Relaxed structures: Fm-3m Xe(100) on Ibam Ba2ZnAs2(010)

5 cells of Xe(100) on 2 of Ba2ZnAs2(010), with [031] along [101]; the film is strained by +0.5% and −4.4% in the plane and +2.8% along its normal. The learned potential PET-MAD placed the film on the substrate, for up to three pairs of terminations. DFT then relaxed up to 6 Å on each side of the interface, with the rest of the substrate held and the rest of the film rigid, and the same atoms of each slab alone.

The interface (As32Ba32Xe30Zn16), relaxed in r2SCAN+rVV10:
110
Lattice="6.543 6.8807 0 -6.543 6.8807 0 0 0 57.6" pbc="T T F"
Ba -0.002 5.43 7.133
Ba -3.271 8.343 7.135
Ba 3.272 8.343 7.135
Ba -0.002 12.31 7.133
As 0 2.061 7.584
As -3.276 4.833 7.584
As 3.267 4.833 7.584
As 0 8.942 7.584
Zn -1.635 3.45 9.03
Zn 1.639 3.448 9.03
Zn -1.635 10.33 9.03
Zn 1.639 10.329 9.03
As 0 4.838 10.417
As -3.271 8.931 10.415
As 3.272 8.931 10.415
As 0 11.719 10.417
Ba 0 1.338 10.872
Ba -3.273 5.554 10.874
Ba 3.27 5.554 10.874
Ba 0 8.219 10.872
Ba 0 4.784 13.818
Ba -3.272 8.978 13.818
Ba 3.272 8.978 13.818
Ba 0 11.664 13.818
As 0 1.385 14.242
As -3.272 5.495 14.242
As 3.271 5.495 14.242
As 0 8.266 14.242
Zn -4.907 6.881 15.687
Zn -1.636 6.881 15.687
Zn 1.636 6.881 15.687
Zn 4.907 6.881 15.687
As 0 5.495 17.133
As -3.272 8.266 17.133
As 3.272 8.266 17.133
As 0 12.376 17.133
Ba 0 2.097 17.556
Ba -3.271 4.784 17.556
Ba 3.272 4.784 17.556
Ba 0 8.978 17.556
Ba 0 5.537 20.537
Ba -3.272 8.224 20.537
Ba 3.272 8.224 20.537
Ba 0 12.418 20.537
As 0 2.055 20.96
As -3.272 4.826 20.96
As 3.272 4.826 20.96
As 0 8.936 20.96
Zn -1.636 3.44 22.405
Zn 1.636 3.44 22.405
Zn -1.636 10.321 22.405
Zn 1.636 10.321 22.405
As 0 4.826 23.851
As -3.271 8.936 23.851
As 3.271 8.936 23.851
As 0 11.706 23.851
Ba 0 1.343 24.274
Ba -3.271 5.537 24.274
Ba 3.271 5.537 24.274
Ba 0 8.224 24.274
Ba 0.006 4.766 27.252
Ba -3.264 8.987 27.253
Ba 3.278 8.984 27.259
Ba 0.007 11.643 27.256
As 0.007 1.381 27.665
As -3.262 5.479 27.68
As 3.278 5.475 27.681
As 0.01 8.268 27.682
Zn -4.897 6.869 29.087
Zn -1.629 6.874 29.091
Zn 1.647 6.87 29.094
Zn 4.916 6.869 29.09
As 0 5.458 30.533
As -3.266 8.304 30.526
As 3.285 8.279 30.538
As 0.018 12.337 30.536
Ba 0.013 2.019 30.914
Ba -3.266 4.873 30.962
Ba 3.287 4.869 30.963
Ba 0.01 8.88 30.953
Xe -1.337 10.785 34.492
Xe -0.005 1.199 34.647
Xe 1.386 5.409 34.613
Xe -2.576 6.694 34.565
Xe 2.593 9.577 34.559
Xe -1.287 3.995 37.708
Xe 3.945 6.744 37.711
Xe 0.022 8.129 37.699
Xe -3.902 9.488 37.7
Xe 1.316 12.242 37.704
Xe 0.026 1.239 40.836
Xe 1.334 5.367 40.836
Xe -2.591 6.743 40.836
Xe 2.643 9.495 40.836
Xe -1.283 10.872 40.836
Xe -1.283 3.991 43.982
Xe 3.951 6.743 43.982
Xe 0.026 8.119 43.982
Xe -3.9 9.495 43.982
Xe 1.334 12.248 43.982
Xe 0.019 1.225 47.173
Xe 1.328 5.354 47.173
Xe -2.598 6.73 47.173
Xe 2.636 9.482 47.173
Xe -1.289 10.858 47.173
Xe -1.296 3.986 50.424
Xe 3.938 6.738 50.424
Xe 0.013 8.114 50.424
Xe -3.913 9.491 50.424
Xe 1.321 12.243 50.424

The strained slab of Fm-3m Xe(100) alone (Xe30), relaxed in r2SCAN+rVV10:
30
Lattice="6.543 6.8807 0 -6.543 6.8807 0 0 0 30.24" pbc="T T F"
Xe 0.031 1.234 7.123
Xe 1.336 5.36 7.128
Xe -2.589 6.736 7.118
Xe 2.647 9.488 7.095
Xe -1.279 10.867 7.101
Xe -1.281 3.983 10.349
Xe 3.957 6.738 10.349
Xe 0.032 8.12 10.345
Xe -3.893 9.495 10.348
Xe 1.339 12.243 10.346
Xe 0.039 1.24 13.556
Xe 1.348 5.368 13.556
Xe -2.578 6.744 13.556
Xe 2.657 9.496 13.556
Xe -1.269 10.873 13.556
Xe -1.269 3.992 16.702
Xe 3.965 6.744 16.702
Xe 0.039 8.12 16.702
Xe -3.886 9.496 16.702
Xe 1.348 12.249 16.702
Xe 0.033 1.226 19.893
Xe 1.341 5.355 19.893
Xe -2.584 6.731 19.893
Xe 2.65 9.483 19.893
Xe -1.276 10.859 19.893
Xe -1.282 3.987 23.145
Xe 3.952 6.739 23.145
Xe 0.026 8.115 23.145
Xe -3.9 9.492 23.145
Xe 1.335 12.244 23.145
